Relaxed structures: amorphous SiO2/HfO2 with an oxide layer of 75% B and 25% Ta

Each slab has the added oxide between SiO2 below and HfO2 above. Learned potentials melted, quenched and relaxed it. DFT then relaxed only its middle, for up to 12 steps.

A slab (B6Hf24O110Si24Ta2), relaxed in r2SCAN:
166
Lattice="10.5 0 0 0 10.5 0 0 0 29" pbc="T T F"
O 3.78 10.468 5.222
O 1.109 0.936 5.301
O 9.047 0.356 5.511
O 6.567 9.819 5.481
O 8.426 7.992 5.639
Si 2.573 0.771 5.981
Si 8.095 9.594 6.013
Si 10.237 1.318 6.136
O 10.096 2.97 6.146
O 6.473 6.124 6.138
Si 5.128 10.182 6.146
O 3.135 2.263 6.32
O 8.878 5.301 6.385
Si 7.968 6.648 6.495
O 5.051 3.951 6.665
O 5.435 1.147 6.828
O 4.681 8.892 7.031
Si 4.541 2.48 7.116
Si 9.962 4.317 7.108
Si 5.628 5.337 7.288
O 0.673 5.413 7.388
O 2.347 10.496 7.417
O 8.275 9.634 7.626
O 10.433 0.871 7.69
O 2.32 7.533 7.806
O 4.578 6.407 7.896
Si 3.906 7.888 8.045
O 7.896 7.128 8.064
Si 0.96 6.769 8.281
O 10.276 7.886 8.269
Si 1.273 0.52 8.521
O 6.603 4.826 8.487
O 9.624 3.639 8.555
Si 8.754 8.41 8.577
O 4.354 2.448 8.723
O 1.823 2.002 9.101
O 2.97 4.563 9.546
Si 3.056 2.933 9.612
O 3.787 7.582 9.729
O 6.431 1.998 9.817
O 1.368 6.44 9.845
O 0.889 10.194 9.852
Si 9.282 3.301 10.094
Si 6.765 5.026 10.107
O 8.595 8.53 10.13
O 8.759 1.751 10.163
Si 2.956 6.143 10.187
B 7.483 1.269 10.256
O 5.48 4.228 10.649
O 8.142 4.335 10.565
O 7.177 0.061 10.784
Si 5.352 2.632 10.856
O 6.733 6.435 10.937
O 3.733 2.397 11.008
O 10.481 3.418 11.175
Si 8.156 9.438 11.376
Si 0.536 10.29 11.462
O 3.411 5.926 11.726
O 9.489 10.122 11.921
O 0.911 1.199 12.123
O 1.327 9.033 12.106
O 6.012 2.211 12.28
O 7.325 8.565 12.429
Si 6.842 7.017 12.467
Si 0.312 2.645 12.589
O 10.056 7.595 12.859
B 0.818 8.102 12.953
Si 4.328 5.785 13.068
O 5.348 7.075 13.149
O 5.462 4.607 13.181
O 9.384 2.548 13.445
O 1.471 3.322 13.446
O 7.932 6.222 13.39
Si 5.828 3.109 13.587
Si 9.424 6.559 13.983
O 1.601 7.651 13.985
O 10.369 5.302 14.214
O 3.339 5.561 14.294
O 7.224 2.906 14.507
O 4.761 2.499 14.613
B 8.675 2.936 14.55
Hf 1.696 4.655 14.888
O 0.646 9.797 15.004
O 9.344 7.322 15.45
B 10.046 10.145 15.493
O 5.858 10.46 15.53
O 9.16 3.245 15.764
Ta 1.571 7.999 15.847
O 3.407 8.459 15.978
Hf 5.86 1.944 16.132
O 6.604 7.527 16.078
Ta 5.292 8.809 16.103
O 8.972 10.495 16.053
O 1.557 6.268 16.346
O 2.301 3.495 16.393
Hf 8.318 6.92 17.146
O 5.342 3.782 17.161
O 7.426 5.101 17.177
O 0.558 8.652 17.41
O 7.423 1.73 17.531
O 4.734 1.509 17.7
Hf 8.769 3.632 17.714
O 9.822 5.418 17.795
O 10.009 1.887 17.932
Hf 3.473 3.317 17.923
O 5.303 9.116 17.9
Hf 8.735 0.213 18.132
O 8.188 8.762 18.125
O 3.964 5.54 18.377
Hf 6.018 4.996 18.737
O 2.626 1.49 18.877
O 7.031 6.773 19.015
O 1.857 3.846 19.135
B 3.554 6.593 19.142
O 2.611 9.677 19.099
B 3.304 0.312 19.211
Hf 6.053 1.829 19.308
O 7.311 3.516 19.272
Hf 0.6 5.433 19.335
O 2.19 6.885 19.279
Hf 0.767 2.102 19.416
Hf 6.437 8.634 19.415
Hf 0.93 8.708 19.35
O 7.245 0.125 19.563
O 10.235 0.016 19.67
O 4.754 3.441 19.775
O 9.953 3.686 19.81
O 4.531 7.298 19.829
O 4.525 0.317 19.874
O 10.123 7.169 19.857
O 0.671 1.865 21.478
O 5.924 1.865 21.483
O 0.674 5.361 21.476
O 5.923 5.367 21.484
O 0.673 8.862 21.477
O 5.926 8.862 21.482
O 3.398 1.868 21.68
O 8.644 1.866 21.671
O 3.396 5.369 21.678
O 8.646 5.369 21.671
O 3.396 8.87 21.68
O 8.648 8.866 21.672
Hf 4.512 0.118 21.971
Hf 9.761 0.118 21.959
Hf 4.512 3.62 21.968
Hf 9.76 3.617 21.957
Hf 4.51 7.12 21.97
Hf 9.762 7.117 21.958
Hf 1.925 1.867 23.064
Hf 7.178 1.865 23.065
Hf 1.924 5.365 23.064
Hf 7.179 5.367 23.065
Hf 1.923 8.866 23.065
Hf 7.18 8.864 23.065
O 0.632 0.117 23.433
O 5.886 0.116 23.44
O 0.631 3.617 23.432
O 5.884 3.619 23.441
O 0.63 7.117 23.433
O 5.884 7.122 23.44
O 3.071 0.118 23.495
O 8.327 0.116 23.487
O 3.072 3.617 23.492
O 8.325 3.617 23.484
O 3.07 7.117 23.493
O 8.327 7.115 23.488

A slab (B6Hf24O110Si24Ta2), relaxed in r2SCAN:
166
Lattice="10.5 0 0 0 10.5 0 0 0 29" pbc="T T F"
O 0.8 4.905 5.318
O 2.121 7.28 5.301
O 3.674 9.359 5.607
O 4.831 1.484 5.711
O 0.813 2.128 5.663
O 10.127 7.461 5.673
O 3.021 3.514 5.778
Si 0.868 6.426 5.885
O 6.137 9.443 5.942
Si 1.425 3.586 6.066
O 0.05 10.174 6.076
Si 4.831 10.38 6.185
Si 3.241 7.932 6.273
Si 4.372 2.923 6.467
O 5.405 4.219 6.451
O 4.287 6.705 6.458
Si 9.913 8.779 6.626
O 6.742 6.724 6.694
Si 0.687 0.964 6.813
Si 6.857 8.357 6.938
O 8.355 8.876 6.856
Si 5.452 5.758 7.065
O 1.055 6.288 7.504
O 2.126 0.716 7.555
O 1.073 3.748 7.641
O 2.691 8.242 7.791
O 4.603 10.493 7.778
O 10.264 1.556 8.037
O 4.023 2.496 8.01
O 0.096 8.623 8.088
Si 3.498 0.993 8.408
Si 1.317 7.613 8.394
O 6.269 8.581 8.424
O 5.309 5.519 8.671
Si 0.381 2.865 8.796
O 9.64 3.645 9.596
O 1.581 7.226 9.919
O 3.234 0.921 9.986
Si 6.518 8.495 9.998
O 1.189 2.694 10.208
Si 5.283 5.688 10.274
O 8.086 8.677 10.335
O 6.05 7.069 10.61
O 5.607 9.62 10.714
O 3.72 5.771 10.752
Si 10.392 3.354 11.027
O 6.091 4.535 11.086
Si 2.638 6.932 11.116
O 4.971 2.259 11.37
Si 3.584 1.441 11.494
O 9.661 6.917 11.527
O 3.458 8.252 11.465
Si 8.895 8.332 11.686
Si 4.574 9.298 11.927
O 9.677 2.303 11.999
O 0.193 4.591 11.979
O 9.973 9.493 11.993
Si 5.881 3.327 12.155
O 3.829 0.132 12.394
O 2.515 2.24 12.43
O 1.713 6.572 12.389
Si 0.161 6.106 12.505
O 7.247 2.677 12.767
O 7.888 8.212 12.953
O 5.377 8.796 13.2
O 1.086 0.528 13.268
Si 8.713 2.226 13.307
B 1.698 1.731 13.406
O 5.047 3.877 13.405
Si 10.209 10.206 13.435
O 8.912 0.669 13.764
O 10.149 6.204 14.032
O 6.705 6.158 14.389
Ta 6.635 8.015 14.396
O 1.471 2.461 14.539
O 9.218 3.112 14.586
O 10.378 9.088 14.585
Si 4.749 4.017 14.968
O 3.671 5.227 15.027
O 2.198 7.063 15.148
B 2.443 5.709 15.306
B 7.049 5.347 15.459
Hf 9.804 7.488 15.512
O 4.18 2.662 15.585
O 4.985 8.24 15.606
O 7.99 8.339 15.62
Hf 0.267 3.241 15.806
O 6.125 4.402 15.778
O 1.462 4.965 15.945
O 8.216 5.589 16.155
Ta 3.233 8.307 16.214
O 2.017 9.74 16.164
O 5.146 0.637 16.371
B 4.205 1.598 16.43
O 0.403 1.858 17.294
O 0.12 7.2 17.372
O 3.241 1.536 17.459
O 3.083 6.954 17.6
O 7.561 3.234 17.808
O 10.391 4.286 17.826
O 6.567 8.524 17.845
Hf 1.553 0.224 17.901
O 3.686 9.341 17.944
O 3.256 4.226 17.998
Hf 8.43 4.979 18.126
Hf 1.686 5.415 18.147
Hf 5.62 10.25 18.111
O 10.051 9.941 18.214
O 7.567 0.39 18.383
O 6.557 5.681 18.595
B 8.861 10.465 18.967
O 5.307 1.577 19.216
Hf 3.496 2.736 19.241
B 5.437 5.404 19.323
O 8.757 6.742 19.291
Hf 10.365 8.07 19.25
Hf 7.279 2.223 19.413
Hf 0.083 2.738 19.356
Hf 3.334 7.993 19.441
O 1.774 1.555 19.5
Hf 6.865 7.643 19.478
O 1.556 6.804 19.618
O 1.674 9.327 19.637
O 9.178 1.245 19.658
O 4.88 6.586 19.744
O 5.164 4.169 19.838
O 8.754 3.875 19.907
O 1.589 4.091 19.853
O 5.21 9.189 19.939
O 8.599 9.291 19.876
O 3.436 2.848 21.516
O 6.933 2.849 21.518
O 10.435 2.844 21.52
O 3.435 8.096 21.532
O 6.934 8.097 21.532
O 10.434 8.093 21.53
O 3.436 0.122 21.719
O 6.938 0.122 21.721
O 10.436 0.116 21.724
O 3.435 5.374 21.717
O 6.94 5.374 21.721
O 10.437 5.372 21.717
Hf 1.686 4.259 22.002
Hf 5.186 4.262 22.002
Hf 8.688 4.26 22.005
Hf 1.687 9.507 22.015
Hf 5.186 9.509 22.015
Hf 8.685 9.507 22.017
Hf 3.437 1.598 23.101
Hf 6.937 1.597 23.102
Hf 10.437 1.593 23.104
Hf 3.437 6.84 23.111
Hf 6.938 6.843 23.113
Hf 10.438 6.84 23.111
O 1.687 0.449 23.534
O 8.687 0.448 23.537
O 5.187 0.451 23.532
O 1.689 2.888 23.473
O 5.183 2.89 23.473
O 8.682 2.886 23.474
O 1.686 5.694 23.533
O 5.186 5.695 23.531
O 8.692 5.693 23.535
O 1.687 8.135 23.487
O 5.185 8.135 23.487
O 8.682 8.134 23.488

A slab (B6Hf24O110Si24Ta2), relaxed in r2SCAN:
166
Lattice="10.5 0 0 0 10.5 0 0 0 29" pbc="T T F"
O 8.537 1.519 5.293
O 7.627 9.33 5.329
O 7.318 6.586 5.395
O 9.685 7.836 5.525
O 0.241 3.421 5.636
O 8.149 4.062 5.568
O 1.026 5.926 5.799
O 5.529 4.662 5.94
Si 7.677 0.293 6.024
Si 9.214 2.897 5.952
Si 8.112 7.9 5.96
Si 7.079 5.138 6.13
O 2.837 4.144 6.187
Si 1.261 4.443 6.437
Si 0.442 7.311 6.378
O 6.146 0.677 6.457
O 1.574 8.473 6.644
Si 4.309 4.074 6.866
O 4.557 2.524 7.178
O 8.451 0.153 7.442
O 9.367 2.627 7.55
O 7.882 7.853 7.58
O 7.405 5.312 7.721
Si 5.653 1.527 7.777
O 10.353 6.924 7.829
O 3.285 7.091 7.941
Si 2.449 8.462 8.027
O 0.984 4.418 8.057
Si 8.473 1.536 8.31
O 4.376 4.827 8.3
O 7.002 2.208 8.38
O 3.362 9.729 8.375
Si 7.291 6.694 8.569
O 5.745 7.101 8.718
Si 0.388 5.682 8.834
Si 4.351 6.326 8.876
O 4.908 1.003 9.119
O 1.348 8.704 9.299
O 9.061 1.352 9.742
O 9.693 5.05 9.674
Si 3.938 10.384 9.744
O 1.574 5.968 9.887
O 7.791 6.547 10.127
O 3.985 6.303 10.456
O 2.547 0.156 10.589
Si 1.262 9.613 10.674
O 4.969 9.577 10.717
Si 9.009 5.79 10.924
Si 2.647 5.591 11.037
O 10.33 10.286 11.126
Si 8.942 0.655 11.167
O 7.537 10.337 11.336
O 3.005 4.054 11.432
O 9.963 6.942 11.547
O 1.5 8.627 11.935
Si 6.036 9.983 11.889
O 8.839 4.631 12.04
O 8.85 1.897 12.186
O 1.976 6.173 12.377
Si 0.784 7.274 12.436
B 3.567 3.65 12.621
O 5.37 0.709 12.736
O 3.678 2.331 12.861
O 6.199 8.717 12.859
Si 8.856 3.3 12.987
B 4.195 1.159 13.305
O 4.027 4.559 13.543
O 10.223 3.124 13.927
O 7.519 3.511 13.869
O 0.346 7.278 13.971
O 4.765 7.024 14.212
O 3.522 0.459 14.275
Si 5.955 8.109 14.323
O 9.786 0.862 14.649
B 0.121 1.974 14.578
Si 4.178 5.623 14.738
O 7.292 7.343 14.788
O 1.337 1.761 15.172
O 2.043 8.9 15.33
O 7.743 10.435 15.335
B 8.636 0.975 15.364
O 2.742 6.016 15.428
O 5.511 9.287 15.395
Ta 2.313 0.193 15.745
Hf 6.948 3.449 15.746
Ta 1.227 7.148 15.675
O 5.657 1.639 15.851
O 5.192 4.975 15.871
Si 6.262 0.105 15.982
O 8.338 2.104 16.04
O 10.415 5.746 16.072
Hf 8.586 6.766 16.122
O 9.905 8.334 16.148
O 8.111 4.858 16.637
O 3.541 0.453 17.134
O 1.158 10.247 17.462
O 6.308 0.04 17.633
O 1.173 3.699 17.608
O 1.422 7.398 17.626
O 6.607 7.129 17.708
O 6.27 3.371 17.801
O 3.792 3.492 17.792
Hf 4.814 1.783 18.018
Hf 10.084 4.763 17.978
Hf 4.887 5.151 18.004
O 9.28 6.882 18.101
O 4.331 7.223 18.112
Hf 10.137 8.92 18.069
O 9.243 0.35 18.264
O 9.293 2.883 18.357
B 5.542 7.765 18.421
B 9.625 1.607 19.027
Hf 2.204 3.607 19.217
Hf 2.117 0.049 19.252
O 3.298 5.35 19.33
Hf 2.439 7.259 19.346
Hf 7.47 10.457 19.326
O 3.22 1.712 19.435
Hf 7.541 3.35 19.4
Hf 7.722 6.841 19.431
O 5.943 8.474 19.538
O 8.513 8.749 19.477
O 3.278 9.015 19.543
O 0.457 1.567 19.648
O 8.589 5.03 19.574
O 5.967 1.626 19.708
O 0.716 5.129 19.704
O 6.046 5.218 19.672
O 0.752 8.716 19.757
O 8.509 1.6 20.032
O 1.802 3.416 21.398
O 7.05 3.421 21.377
O 1.801 6.921 21.401
O 7.048 6.925 21.38
O 1.802 10.423 21.399
O 7.047 10.432 21.376
O 4.521 3.423 21.581
O 9.775 3.418 21.585
O 4.518 6.925 21.577
O 9.775 6.922 21.588
O 4.519 10.424 21.579
O 9.775 10.421 21.583
Hf 0.393 1.67 21.88
Hf 5.638 1.674 21.86
Hf 0.39 5.17 21.882
Hf 5.636 5.175 21.861
Hf 0.391 8.672 21.882
Hf 5.635 8.676 21.858
Hf 3.057 3.421 22.98
Hf 8.298 3.419 22.966
Hf 3.057 6.922 22.98
Hf 8.298 6.923 22.967
Hf 3.057 10.422 22.981
Hf 8.298 10.423 22.964
O 7.006 1.679 23.336
O 7.005 5.176 23.334
O 7.005 8.681 23.33
O 1.762 1.674 23.357
O 4.206 1.671 23.397
O 9.448 1.669 23.399
O 1.76 5.171 23.357
O 4.204 5.174 23.395
O 9.444 5.169 23.398
O 1.761 8.674 23.357
O 4.205 8.672 23.396
O 9.445 8.673 23.4

A slab (B6Hf24O110Si24Ta2), relaxed in r2SCAN:
166
Lattice="10.5 0 0 0 10.5 0 0 0 29" pbc="T T F"
O 0.289 7.352 5.3
O 8.168 8.371 5.299
O 5.524 9.154 5.43
O 7.539 0.433 5.459
O 8.546 5.795 5.508
O 2.95 8.216 5.505
O 7.878 3.098 5.834
Si 9.219 7.242 5.833
Si 7.068 9.426 5.9
O 3.415 0.221 6.161
O 9.895 1.526 6.227
O 10.325 4.081 6.205
Si 1.636 7.568 6.227
Si 4.06 9.236 6.16
Si 8.265 1.59 6.336
Si 8.732 4.411 6.327
O 1.94 2.366 6.354
Si 0.412 2.685 6.77
O 2.099 6.208 6.999
Si 2.875 1.327 7.205
O 1.203 8.597 7.416
O 9.375 7.399 7.451
O 7.112 9.356 7.532
O 4.313 8.902 7.711
O 7.849 1.303 7.914
O 4.19 2.051 7.85
O 8.316 4.594 7.871
Si 10.303 8.498 8.214
O 9.588 9.929 8.164
O 1.874 0.763 8.395
O 0.317 2.795 8.399
O 5.764 4.244 8.4
O 3.12 4.274 8.425
Si 2.657 5.803 8.474
Si 8.041 10.284 8.5
Si 4.426 3.384 8.753
O 3.954 6.67 8.93
Si 7.224 4.548 9.034
Si 4.125 8.247 9.135
Si 0.955 1.686 9.435
O 1.514 5.978 9.61
O 10.432 8.085 9.748
O 7.436 5.956 9.834
O 2.791 8.78 9.873
O 7.733 10.003 10.039
O 7.529 3.37 10.105
O 5.346 8.595 10.112
O 10.251 1.181 10.422
O 4.533 3.21 10.351
O 2.096 2.006 10.58
Si 0.584 6.862 10.586
O 9.89 5.913 11.115
Si 8.274 6.179 11.215
B 2.673 0.958 11.274
Si 2.46 8.845 11.46
Si 7.896 9.355 11.526
O 4.016 0.994 11.567
O 8.23 7.764 11.587
O 1.915 10.363 11.644
Si 7.54 3.379 11.721
Si 5.315 8.465 11.731
Si 4.618 2.503 11.791
O 1.416 7.637 11.771
Si 9.737 1.179 11.979
O 5.682 6.929 12.037
O 8.741 2.43 12.2
O 7.755 4.943 12.195
O 6.16 2.708 12.288
O 3.824 8.695 12.32
O 6.449 9.489 12.266
O 9.017 10.252 12.255
O 3.656 3.007 12.995
O 0.306 1.375 13.214
O 4.335 5.411 13.157
B 5.363 6.285 13.203
Si 3.895 4.173 14.11
O 6.023 6.544 14.339
O 2.544 4.583 14.876
O 9.986 5.034 14.885
Ta 0.623 1.189 15.069
O 4.978 3.726 15.225
O 10.125 10.022 15.244
O 2.369 0.717 15.271
O 8.004 2.264 15.256
B 9.948 6.337 15.279
O 8.829 7.074 15.564
O 0.433 2.944 15.72
O 4.595 1.042 15.886
O 0.598 6.81 15.917
Ta 8.962 3.671 16.041
Hf 6.098 2.287 16.075
Hf 6.787 6.74 16.078
O 7.529 4.779 16.177
B 3.342 0.82 16.321
O 6.442 8.695 16.279
Hf 1.439 4.766 16.436
B 9.911 10.188 16.582
O 10.452 0.812 17.113
O 9.196 9.347 17.378
O 5.549 5.949 17.548
O 2.914 0.714 17.59
O 6.685 0.872 17.582
O 10.007 5.198 17.561
O 2.701 5.838 17.641
Hf 9.829 7.305 17.557
O 9.083 2.885 17.74
O 2.449 3.365 17.669
O 5.909 3.232 17.806
Hf 7.169 9.448 17.882
O 7.837 7.336 18.134
Hf 4.196 4.316 18.17
O 0.733 7.858 18.711
O 5.794 8.572 19.106
Hf 2.365 1.749 19.212
O 3.495 8.363 19.241
Hf 9.634 1.201 19.253
Hf 9.563 4.222 19.343
Hf 6.278 6.531 19.329
Hf 2.246 6.82 19.347
B 4.534 9.184 19.35
Hf 6.277 1.844 19.392
O 0.49 2.735 19.452
O 4.212 2.702 19.517
O 4.531 0 19.747
O 7.863 0.083 19.708
O 0.858 0.291 19.781
O 8.042 2.667 19.831
O 7.824 5.331 19.803
O 4.399 5.519 19.791
O 0.798 5.345 19.863
O 2.589 1.397 21.46
O 6.085 1.394 21.459
O 9.588 1.392 21.459
O 2.581 6.645 21.455
O 6.088 6.643 21.457
O 9.59 6.642 21.457
O 2.586 4.119 21.65
O 9.588 4.114 21.646
O 6.087 9.367 21.649
O 9.588 9.366 21.648
O 6.088 4.117 21.65
O 2.588 9.371 21.651
Hf 0.836 5.237 21.939
Hf 4.337 5.235 21.938
Hf 7.839 5.234 21.939
Hf 0.838 10.487 21.942
Hf 4.338 10.488 21.943
Hf 7.838 10.485 21.941
Hf 6.087 2.649 23.042
Hf 9.588 2.65 23.041
Hf 2.587 2.651 23.043
Hf 2.586 7.899 23.039
Hf 6.087 7.9 23.038
Hf 9.588 7.899 23.04
O 0.838 1.359 23.414
O 4.338 1.36 23.415
O 7.837 1.358 23.411
O 0.837 6.608 23.413
O 4.333 6.609 23.406
O 7.839 6.608 23.409
O 0.835 3.801 23.468
O 4.337 3.801 23.468
O 7.839 3.8 23.469
O 4.338 9.05 23.468
O 7.836 9.049 23.468
O 0.836 9.05 23.469

A slab (B6Hf24O110Si24Ta2), relaxed in r2SCAN:
166
Lattice="10.5 0 0 0 10.5 0 0 0 29" pbc="T T F"
O 8.62 4.161 5.23
O 5.714 4.137 5.422
O 0.747 5.16 5.388
O 2.702 7.331 5.515
O 5.277 7.773 5.702
O 3.892 2.138 5.85
O 7.341 6.293 5.839
Si 7.195 4.681 5.9
Si 10.064 4.243 6.05
O 3.81 9.864 6.027
O 3.202 4.806 6.138
Si 2.022 5.938 6.105
Si 4.367 3.67 6.273
Si 3.845 8.242 6.27
O 0.061 2.708 6.399
O 7.486 8.92 6.488
Si 6.628 7.547 6.556
O 9.301 0.423 6.668
Si 3.911 0.792 6.808
Si 8.727 9.537 7.319
O 7.202 4.192 7.438
O 9.757 8.275 7.401
Si 9.943 1.676 7.523
O 9.688 4.899 7.501
O 1.394 6.51 7.487
O 2.667 0.768 7.819
O 5.21 1.019 7.804
O 4.679 3.568 7.862
O 3.847 7.892 7.874
O 6.277 7.185 8.123
Si 0.535 7.675 8.208
Si 8.517 4.153 8.358
O 8.979 2.593 8.475
O 1.433 8.998 8.452
O 0.371 0.977 8.654
Si 5.148 2.332 8.79
O 8.257 10.079 8.77
Si 1.675 0.043 8.855
Si 4.896 7.31 8.98
O 6.7 2.168 9.32
O 4.227 5.953 9.636
O 10.435 7.154 9.62
Si 7.322 0.658 9.67
O 8.302 4.846 9.762
O 4.135 2.19 9.997
O 5.924 10.397 9.983
O 2.135 0.114 10.42
O 5.123 8.072 10.366
Si 3.405 5.734 11.025
O 1.971 6.451 10.99
O 8.089 0.806 11.078
Si 0.397 6.736 11.107
O 3.076 4.173 11.219
Si 5.494 9.406 11.162
Si 3.995 2.884 11.439
Si 8.506 4.864 11.355
O 9.961 5.508 11.629
Si 2.829 0.271 11.882
O 4.169 9.878 11.943
O 5.452 3.291 11.997
O 7.129 5.488 12.034
O 8.226 3.416 12.095
O 0.248 7.9 12.199
O 6.738 9.315 12.185
O 3.206 1.792 12.305
O 4.134 6.165 12.437
Si 7.842 0.001 12.458
Si 6.764 3.974 12.646
O 9.261 9.877 12.852
O 1.853 10.306 13.077
Si 9.943 8.554 13.424
O 7.324 0.984 13.648
O 6.474 3.988 14.219
O 2.546 4.524 14.327
Ta 3.573 6.114 14.252
O 2.526 7.585 14.348
O 9.029 7.58 14.276
B 1.693 9.912 14.347
O 0.513 9.148 14.598
B 7.303 0.478 14.941
O 7.444 9.628 15.115
O 8.528 3.699 15.3
O 5.073 6.247 15.303
B 7.223 4.092 15.365
O 0.291 2.827 15.46
O 2.455 10.005 15.468
B 9.825 3.803 15.598
O 7.14 1.274 16.017
Ta 1.804 3.963 16.019
O 2.765 2.15 16.117
O 10.457 4.976 16.05
Hf 8.338 8.179 16.103
Hf 1.551 7.985 16.191
B 5.862 5.926 16.444
O 2.376 6.094 16.445
O 6.578 4.617 16.451
O 7.006 6.88 16.591
B 3.915 2.681 16.766
O 10.236 7.557 16.755
O 3.745 4.013 16.926
O 4.787 1.763 17.215
Hf 3.133 0.344 17.386
O 5.184 5.971 17.749
Hf 6.618 0.562 17.792
O 2.052 9.105 17.782
O 8.049 9.488 17.768
O 1.413 4.122 17.962
O 4.888 9.845 17.973
O 8.673 4.378 18.095
Hf 10.292 5.608 18.153
Hf 3.23 5.592 18.478
Hf 7.095 5.714 18.619
O 2.374 1.478 18.731
O 1.358 6.653 18.883
O 8.871 6.855 18.854
O 7.329 1.861 18.956
O 3.633 7.27 19.505
O 6.619 7.406 19.628
Hf 8.395 8.664 19.641
O 10.24 1.97 19.686
Hf 1.435 2.947 19.724
Hf 8.629 3.112 19.708
Hf 1.714 8.454 19.725
Hf 5.033 8.688 19.712
O 3.077 4.416 20.024
O 10.335 9.248 20.011
O 6.998 4.535 20.14
O 10.368 4.558 20.061
O 6.769 9.883 20.1
O 3.259 9.711 20.191
O 1.545 3.285 21.789
O 5.043 3.291 21.787
O 8.552 3.285 21.789
O 1.548 8.534 21.797
O 5.047 8.539 21.794
O 8.556 8.534 21.798
O 1.544 0.562 21.992
O 5.045 0.565 21.986
O 8.548 0.561 21.991
O 1.546 5.813 21.99
O 5.048 5.817 21.982
O 8.549 5.814 21.986
Hf 3.297 4.703 22.27
Hf 6.797 4.704 22.27
Hf 10.298 4.7 22.275
Hf 10.297 9.949 22.283
Hf 3.294 9.951 22.279
Hf 6.796 9.952 22.279
Hf 1.545 2.04 23.377
Hf 5.045 2.04 23.371
Hf 8.546 2.038 23.375
Hf 1.548 7.286 23.381
Hf 5.049 7.287 23.377
Hf 8.55 7.285 23.38
O 3.294 3.335 23.745
O 6.794 3.334 23.741
O 3.296 0.894 23.801
O 6.794 0.894 23.799
O 10.294 0.892 23.805
O 10.295 3.334 23.75
O 3.301 6.14 23.799
O 6.798 6.141 23.798
O 10.297 6.139 23.803
O 3.296 8.583 23.753
O 6.799 8.583 23.75
O 10.301 8.581 23.76
